Relaxed surfaces of ZnFe2O4 (Fd-3m)

Miller indices refer to the conventional cell with roughly a = 8.4 Å. A slab's termination, or an adsorbate's site, needn't be the most stable one. Unless it was free, the lattice is the bulk crystal's, which may come from another functional.

A (100) slab with OH added as an adsorbate (16 Fe, 1 H, 33 O and 8 Zn atoms, net moment 1 μB), relaxed in r2SCAN with the first 29 atoms held:
58
Lattice="8.44 0 0 0 8.44 0 0 0 22.5282" pbc="T T F"
Zn 5.275 7.386 6.566
O 6.522 0.177 6.793
O 4.388 2.197 6.813
O 6.163 4.133 6.812
O 4.028 6.153 6.793
O 0.096 6.497 6.804
O 2.014 8.273 6.804
Fe 0.129 0.005 6.973
O 8.274 1.923 6.993
Fe 6.325 2.243 6.99
Fe 4.226 4.087 6.99
O 2.277 4.407 6.993
Fe 1.982 6.325 6.973
Zn 3.171 1.037 7.787
Zn 7.379 5.293 7.787
O 6.424 2.006 8.935
Fe 0.034 2.125 8.888
Fe 2.076 4.206 8.888
O 4.126 4.324 8.935
O 8.349 0.09 8.952
O 2.032 2.184 9.006
O 0.079 4.146 9.006
O 2.201 6.24 8.952
O 6.212 6.451 8.982
O 4.338 8.319 8.981
Fe 6.361 0.022 9.068
Fe 4.19 6.308 9.068
Zn 5.275 3.165 10.008
Zn 1.055 7.385 10.02
O 4.079 2.022 11.043
Fe 2.075 2.147 10.98
O 0.084 2.192 11.013
O 2.04 4.126 10.955
Fe 8.42 4.233 10.98
O 6.201 8.328 11.023
Fe 4.232 0.026 11.068
O 2.203 0.121 11.096
O 6.422 4.276 11.145
O 8.294 6.295 11.063
O 4.288 6.424 11.052
Fe 6.267 6.264 11.195
Zn 7.363 1.004 12.157
Zn 3.139 5.212 12.234
O 0.063 4.43 12.902
Fe 4.229 2.16 13.033
Fe 0.053 6.44 12.999
Fe 2.086 8.361 13.02
O 4.028 0.348 13.067
O 6.027 2.141 13.069
O 6.556 6.046 13.118
O 2.251 2.07 13.196
O 4.362 3.964 13.224
Fe 6.419 4.114 13.243
O 1.997 6.478 13.2
O 0.159 8.381 13.227
Zn 0.75 2.942 13.889
O 7.585 3.264 14.884
H 7.148 2.488 15.249

A (100) slab with OH added as an adsorbate (16 Fe, 1 H, 33 O and 8 Zn atoms, net moment 1 μB), relaxed in r2SCAN with the first 29 atoms held:
58
Lattice="8.44 0 0 0 8.44 0 0 0 22.5282" pbc="T T F"
Zn 5.275 7.386 6.566
O 6.522 0.177 6.793
O 4.388 2.197 6.813
O 6.163 4.133 6.812
O 4.028 6.153 6.793
O 0.096 6.497 6.804
O 2.014 8.273 6.804
Fe 0.129 0.005 6.973
O 8.274 1.923 6.993
Fe 6.325 2.243 6.99
Fe 4.226 4.087 6.99
O 2.277 4.407 6.993
Fe 1.982 6.325 6.973
Zn 3.171 1.037 7.787
Zn 7.379 5.293 7.787
O 6.424 2.006 8.935
Fe 0.034 2.125 8.888
Fe 2.076 4.206 8.888
O 4.126 4.324 8.935
O 8.349 0.09 8.952
O 2.032 2.184 9.006
O 0.079 4.146 9.006
O 2.201 6.24 8.952
O 6.212 6.451 8.982
O 4.338 8.319 8.981
Fe 6.361 0.022 9.068
Fe 4.19 6.308 9.068
Zn 5.275 3.165 10.008
Zn 1.055 7.385 10.02
O 0.113 2.147 10.934
Fe 2.084 2.137 10.987
O 2.03 4.138 11.021
Fe 8.431 4.209 10.975
O 6.392 4.359 10.988
O 4.377 6.451 11.004
O 2.194 0.133 11.123
O 4.1 2.04 11.062
Fe 6.399 6.333 11.102
O 6.274 8.347 11.059
Fe 4.266 0.014 11.161
O 8.394 6.215 11.237
Zn 3.297 5.251 12.1
Zn 7.471 1.069 12.249
O 8.082 3.935 12.87
Fe 2.053 0.049 13.045
Fe 4.249 2.162 13.025
Fe 6.286 4.106 12.993
O 4.021 0.309 13.057
O 6.496 5.918 13.12
O 2.201 2.168 13.244
O 6.171 2.27 13.154
O 4.459 4.092 13.173
O 2.403 6.578 13.213
Fe 8.387 6.333 13.317
O 0.187 8.247 13.279
Zn 1.27 3.653 13.926
H 2.044 6.116 14.041
O 0.857 5.337 14.624

A (100) slab with OH added as an adsorbate (16 Fe, 1 H, 33 O and 8 Zn atoms, net moment 1 μB), relaxed in r2SCAN with the first 29 atoms held:
58
Lattice="8.44 0 0 0 8.44 0 0 0 22.5282" pbc="T T F"
Zn 5.275 7.386 6.566
O 6.522 0.177 6.793
O 4.388 2.197 6.813
O 6.163 4.133 6.812
O 4.028 6.153 6.793
O 0.096 6.497 6.804
O 2.014 8.273 6.804
Fe 0.129 0.005 6.973
O 8.274 1.923 6.993
Fe 6.325 2.243 6.99
Fe 4.226 4.087 6.99
O 2.277 4.407 6.993
Fe 1.982 6.325 6.973
Zn 3.171 1.037 7.787
Zn 7.379 5.293 7.787
O 6.424 2.006 8.935
Fe 0.034 2.125 8.888
Fe 2.076 4.206 8.888
O 4.126 4.324 8.935
O 8.349 0.09 8.952
O 2.032 2.184 9.006
O 0.079 4.146 9.006
O 2.201 6.24 8.952
O 6.212 6.451 8.982
O 4.338 8.319 8.981
Fe 6.361 0.022 9.068
Fe 4.19 6.308 9.068
Zn 5.275 3.165 10.008
Zn 1.055 7.385 10.02
Fe 2.083 2.133 11.029
O 0.094 2.187 10.966
O 2.031 4.138 10.991
Fe 0.023 4.196 11.001
O 6.43 4.325 11.029
O 4.318 6.419 11.032
O 6.244 8.342 11.048
O 2.21 0.103 11.099
O 4.131 2.018 11.073
O 8.333 6.237 11.101
Fe 6.314 6.304 11.076
Fe 4.242 8.438 11.132
Zn 7.434 1.071 12.212
Zn 3.188 5.253 12.225
Fe 4.29 2.139 13.011
Fe 6.324 4.179 13.04
O 8.242 4.242 13.012
Fe 0.034 6.393 13.043
Fe 2.086 8.325 13.031
O 4.008 0.244 13.072
O 2.219 2.083 13.095
O 6.5 5.988 13.072
O 6.246 2.348 13.154
O 4.483 4.098 13.174
O 1.951 6.406 13.185
O 0.152 8.309 13.21
Zn 1.081 3.167 14.114
O 0.604 3.779 15.736
H 1.132 3.462 16.472

A (100) slab with OH added as an adsorbate (16 Fe, 1 H, 33 O and 8 Zn atoms, net moment 1 μB), relaxed in r2SCAN with the first 29 atoms held:
58
Lattice="8.44 0 0 0 8.44 0 0 0 22.5282" pbc="T T F"
Zn 5.275 7.386 6.566
O 6.522 0.177 6.793
O 4.388 2.197 6.813
O 6.163 4.133 6.812
O 4.028 6.153 6.793
O 0.096 6.497 6.804
O 2.014 8.273 6.804
Fe 0.129 0.005 6.973
O 8.274 1.923 6.993
Fe 6.325 2.243 6.99
Fe 4.226 4.087 6.99
O 2.277 4.407 6.993
Fe 1.982 6.325 6.973
Zn 3.171 1.037 7.787
Zn 7.379 5.293 7.787
O 6.424 2.006 8.935
Fe 0.034 2.125 8.888
Fe 2.076 4.206 8.888
O 4.126 4.324 8.935
O 8.349 0.09 8.952
O 2.032 2.184 9.006
O 0.079 4.146 9.006
O 2.201 6.24 8.952
O 6.212 6.451 8.982
O 4.338 8.319 8.981
Fe 6.361 0.022 9.068
Fe 4.19 6.308 9.068
Zn 5.275 3.165 10.008
Zn 1.055 7.385 10.02
O 2.21 0.119 11.044
Fe 2.084 2.139 10.996
O 0.092 2.193 10.97
O 2.037 4.13 11
Fe 0.02 4.196 11.032
O 4.313 6.423 11.031
O 6.229 8.36 11.042
O 4.128 2.005 11.089
O 6.417 4.316 11.082
O 8.342 6.241 11.081
Fe 6.314 6.33 11.13
Fe 4.213 8.436 11.073
Zn 7.408 1.081 12.201
Zn 3.164 5.279 12.234
Fe 4.312 2.142 13.027
Fe 6.251 4.198 13.046
O 8.388 4.314 13.035
Fe 0.039 6.381 13.015
Fe 2.077 8.419 13.028
O 3.893 0.175 13.068
O 2.145 1.911 13.092
O 6.56 6.111 13.068
O 6.21 2.249 13.187
O 4.322 4.054 13.202
O 1.997 6.585 13.158
O 0.25 8.35 13.165
Zn 0.93 3.023 14.095
O 0.547 3.216 15.843
H 0.953 2.576 16.429

A (100) slab (16 Fe, 32 O and 8 Zn atoms), relaxed in r2SCAN with the first 29 atoms held:
56
Lattice="8.44 0 0 0 8.44 0 0 0 22.5282" pbc="T T F"
Zn 5.275 7.386 6.566
O 6.522 0.177 6.793
O 4.388 2.197 6.813
O 6.163 4.133 6.812
O 4.028 6.153 6.793
O 0.096 6.497 6.804
O 2.014 8.273 6.804
Fe 0.129 0.005 6.973
O 8.274 1.923 6.993
Fe 6.325 2.243 6.99
Fe 4.226 4.087 6.99
O 2.277 4.407 6.993
Fe 1.982 6.325 6.973
Zn 3.171 1.037 7.787
Zn 7.379 5.293 7.787
O 6.424 2.006 8.935
Fe 0.034 2.125 8.888
Fe 2.076 4.206 8.888
O 4.126 4.324 8.935
O 8.349 0.09 8.952
O 2.032 2.184 9.006
O 0.079 4.146 9.006
O 2.201 6.24 8.952
O 6.212 6.451 8.982
O 4.338 8.319 8.981
Fe 6.361 0.022 9.068
Fe 4.19 6.308 9.068
Zn 5.275 3.165 10.008
Zn 1.055 7.385 10.02
Fe 2.14 2.089 10.959
O 0.118 2.231 11.046
O 1.994 4.1 11.045
Fe 8.41 4.24 10.961
O 4.302 6.406 11.023
O 6.25 8.364 11.023
O 2.205 0.102 11.092
O 4.13 2.019 11.076
O 6.42 4.311 11.075
O 8.345 6.227 11.091
Fe 6.3 6.344 11.138
Fe 4.253 8.427 11.139
Zn 7.393 1.072 12.244
Zn 3.162 5.26 12.24
O 4.053 0.188 13.037
O 6.496 6.139 13.037
Fe 0.004 6.461 13.038
Fe 2.104 8.303 13.036
Fe 4.347 2.103 13.053
Fe 6.199 4.223 13.052
O 2.3 1.932 13.226
O 6.232 2.277 13.225
O 4.314 4.051 13.227
O 8.25 4.395 13.222
O 1.942 6.414 13.22
O 0.168 8.35 13.219
Zn 1.059 3.168 13.455

A (100) slab (16 Fe, 32 O and 8 Zn atoms), relaxed in HSE06+D4 with the first 29 atoms held:
56
Lattice="8.44 0 0 0 8.44 0 0 0 22.5282" pbc="T T F"
Zn 5.275 7.386 6.566
O 6.522 0.177 6.793
O 4.388 2.197 6.813
O 6.163 4.133 6.812
O 4.028 6.153 6.793
O 0.096 6.497 6.804
O 2.014 8.273 6.804
Fe 0.129 0.005 6.973
O 8.274 1.923 6.993
Fe 6.325 2.243 6.99
Fe 4.226 4.087 6.99
O 2.277 4.407 6.993
Fe 1.982 6.325 6.973
Zn 3.171 1.037 7.787
Zn 7.379 5.293 7.787
O 6.424 2.006 8.935
Fe 0.034 2.125 8.888
Fe 2.076 4.206 8.888
O 4.126 4.324 8.935
O 8.349 0.09 8.952
O 2.032 2.184 9.006
O 0.079 4.146 9.006
O 2.201 6.24 8.952
O 6.212 6.451 8.982
O 4.338 8.319 8.981
Fe 6.361 0.022 9.068
Fe 4.19 6.308 9.068
Zn 5.275 3.165 10.008
Zn 1.055 7.385 10.02
Fe 2.14 2.088 10.952
O 0.119 2.234 11.035
O 1.991 4.096 11.035
Fe 8.41 4.242 10.952
O 4.31 6.418 11.04
O 6.24 8.352 11.04
O 2.209 0.104 11.112
O 4.127 2.015 11.098
O 6.424 4.315 11.098
O 8.341 6.226 11.112
Fe 6.308 6.343 11.194
Fe 4.243 8.427 11.194
Zn 7.387 1.062 12.243
Zn 3.164 5.268 12.243
O 4.043 0.188 13.075
Fe 4.342 2.117 13.065
Fe 6.208 4.213 13.065
O 6.508 6.142 13.075
Fe 0.013 6.454 13.057
Fe 2.098 8.316 13.057
O 6.233 2.278 13.233
O 4.318 4.052 13.233
O 1.943 6.424 13.228
O 0.168 8.346 13.228
O 2.295 1.936 13.263
O 8.256 4.394 13.263
Zn 1.055 3.165 13.534

A (100) slab with OH added as an adsorbate (16 Fe, 1 H, 33 O and 8 Zn atoms, net moment 1 μB), relaxed in HSE06+D4 with the first 29 atoms held:
58
Lattice="8.44 0 0 0 8.44 0 0 0 22.5282" pbc="T T F"
Zn 5.275 7.386 6.566
O 6.522 0.177 6.793
O 4.388 2.197 6.813
O 6.163 4.133 6.812
O 4.028 6.153 6.793
O 0.096 6.497 6.804
O 2.014 8.273 6.804
Fe 0.129 0.005 6.973
O 8.274 1.923 6.993
Fe 6.325 2.243 6.99
Fe 4.226 4.087 6.99
O 2.277 4.407 6.993
Fe 1.982 6.325 6.973
Zn 3.171 1.037 7.787
Zn 7.379 5.293 7.787
O 6.424 2.006 8.935
Fe 0.034 2.125 8.888
Fe 2.076 4.206 8.888
O 4.126 4.324 8.935
O 8.349 0.09 8.952
O 2.032 2.184 9.006
O 0.079 4.146 9.006
O 2.201 6.24 8.952
O 6.212 6.451 8.982
O 4.338 8.319 8.981
Fe 6.361 0.022 9.068
Fe 4.19 6.308 9.068
Zn 5.275 3.165 10.008
Zn 1.055 7.385 10.02
Fe 2.088 2.139 10.962
O 0.096 2.197 11.009
O 2.041 4.116 10.953
Fe 8.423 4.236 10.973
O 6.204 8.317 11.031
Fe 4.234 0.022 11.118
O 2.214 0.116 11.117
O 4.081 2.023 11.064
O 8.3 6.285 11.077
O 4.301 6.429 11.07
O 6.427 4.274 11.162
Fe 6.281 6.263 11.233
Zn 7.375 0.995 12.151
Zn 3.141 5.216 12.23
O 0.063 4.41 12.906
Fe 4.241 2.164 13.042
Fe 0.067 6.43 13.005
Fe 2.089 8.364 13.04
O 4.048 0.347 13.079
O 6.026 2.137 13.08
O 6.571 6.04 13.142
O 2.281 2.053 13.249
O 4.37 3.945 13.236
Fe 6.449 4.097 13.236
O 2.005 6.481 13.214
O 0.172 8.374 13.227
Zn 0.781 2.962 13.914
O 7.588 3.258 14.888
H 7.155 2.493 15.271
